Relaxed crystal structures

CrTa5N3 (Cm), relaxed in r2SCAN:
{"group": "Cm", "cell": {"a": 5.2, "b": 9.15, "c": 4.879, "beta": 91.35}, "sites": [["Cr", "2a", 0.333, 0, 0.25], ["Ta", "4b", 0.8368, 0.1669, 0.244], ["Ta", "2a", 0.676, 0, 0.7359], ["Ta", "4b", 0.1814, 0.165, 0.7596], ["N", "2a", 0.0119, 0, 0.0086], ["N", "4b", 0.002, 0.3316, 0.4896]]}

CrTa11N12 (P-62m), relaxed in r2SCAN:
{"group": "P-62m", "cell": {"a": 5.176, "c": 11.62}, "sites": [["Cr", "1a", 0, 0, 0], ["Ta", "2e", 0, 0, 0.25], ["Ta", "1b", 0, 0, 0.5], ["Ta", "4h", "1/3", "2/3", 0.1239], ["Ta", "4h", "1/3", "2/3", 0.3741], ["N", "3f", 0.3777, 0, 0], ["N", "6i", 0.3913, 0, 0.2488], ["N", "3g", 0.3928, 0, 0.5]]}

CrNb14N15 (P-62m), relaxed in r2SCAN:
{"group": "P-62m", "cell": {"a": 5.201, "c": 14.539}, "sites": [["Cr", "1a", 0, 0, 0], ["Nb", "2e", 0, 0, 0.2005], ["Nb", "2e", 0, 0, 0.3993], ["Nb", "4h", "1/3", "2/3", 0.0996], ["Nb", "4h", "1/3", "2/3", 0.2993], ["Nb", "2d", "1/3", "2/3", 0.5], ["N", "3f", 0.372, 0, 0], ["N", "6i", 0.3898, 0, 0.1992], ["N", "6i", 0.3911, 0, 0.3998]]}

CrTa17N9 (P1), relaxed in r2SCAN:
{"group": "P1", "cell": {"a": 9.151, "b": 9.135, "c": 4.908, "alpha": 90.25, "beta": 90, "gamma": 120.08}, "sites": [["Cr", "1a", 0.226, 0.1166, 0.2513], ["Ta", "1a", 0.8846, 0.441, 0.2496], ["Ta", "1a", 0.5583, 0.7805, 0.2399], ["Ta", "1a", 0.5496, 0.4431, 0.2396], ["Ta", "1a", 0.5528, 0.11, 0.2554], ["Ta", "1a", 0.2224, 0.783, 0.2592], ["Ta", "1a", 0.2222, 0.4482, 0.2509], ["Ta", "1a", 0.8951, 0.1109, 0.2505], ["Ta", "1a", 0.8906, 0.7781, 0.2413], ["Ta", "1a", 0.4387, 0.2178, 0.7356], ["Ta", "1a", 0.1076, 0.5562, 0.7608], ["Ta", "1a", 0.7805, 0.8889, 0.7491], ["Ta", "1a", 0.1142, 0.2231, 0.7594], ["Ta", "1a", 0.1107, 0.888, 0.7542], ["Ta", "1a", 0.7718, 0.5507, 0.7484], ["Ta", "1a", 0.7783, 0.2197, 0.761], ["Ta", "1a", 0.445, 0.8902, 0.7421], ["Ta", "1a", 0.4446, 0.5603, 0.7502], ["N", "1a", 0.0085, 0.0043, 0.0096], ["N", "1a", 0.6586, 0.3279, -0.0016], ["N", "1a", 0.3326, 0.672, 0.0024], ["N", "1a", 0.3336, 0.0032, 0.0055], ["N", "1a", -0.0001, 0.3329, 0.5052], ["N", "1a", -0.0047, 0.6642, 0.5007], ["N", "1a", 0.6658, 0.6662, 0.4925], ["N", "1a", 0.6711, 0.0016, 0.4977], ["N", "1a", 0.3298, 0.333, 0.4933]]}

CrTa17N9 (P1), relaxed in r2SCAN:
{"group": "P1", "cell": {"a": 9.073, "b": 9.137, "c": 4.987, "alpha": 90.04, "beta": 90.28, "gamma": 120.15}, "sites": [["Cr", "1a", 0.2196, 0.1101, 0.2478], ["Ta", "1a", 0.8893, 0.4458, 0.2532], ["Ta", "1a", 0.5487, 0.7734, 0.2545], ["Ta", "1a", 0.554, 0.4422, 0.2476], ["Ta", "1a", 0.5502, 0.1084, 0.2404], ["Ta", "1a", 0.2206, 0.7832, 0.2434], ["Ta", "1a", 0.2236, 0.4424, 0.2527], ["Ta", "1a", 0.884, 0.1103, 0.2413], ["Ta", "1a", 0.8855, 0.777, 0.2411], ["Ta", "1a", 0.4472, 0.223, 0.7377], ["Ta", "1a", 0.1101, 0.5557, 0.7435], ["Ta", "1a", 0.7807, 0.8906, 0.762], ["Ta", "1a", 0.1139, 0.2227, 0.7587], ["Ta", "1a", 0.1155, 0.894, 0.7585], ["Ta", "1a", 0.7782, 0.5578, 0.7544], ["Ta", "1a", 0.7775, 0.2212, 0.7463], ["Ta", "1a", 0.4434, 0.8868, 0.7506], ["Ta", "1a", 0.4472, 0.5573, 0.7569], ["N", "1a", 0.0009, 0.3384, -0.0001], ["N", "1a", 0.6688, 0.3333, -0.0029], ["N", "1a", 0.3282, 0.6636, 0.002], ["N", "1a", 0.3291, 0.0002, 0.4926], ["N", "1a", 0.0003, 0.3267, 0.4999], ["N", "1a", 0.0001, 0.6739, 0.5001], ["N", "1a", 0.6693, 0.6695, 0.5011], ["N", "1a", 0.6675, -0.0008, 0.4982], ["N", "1a", 0.3296, 0.3294, 0.4954]]}
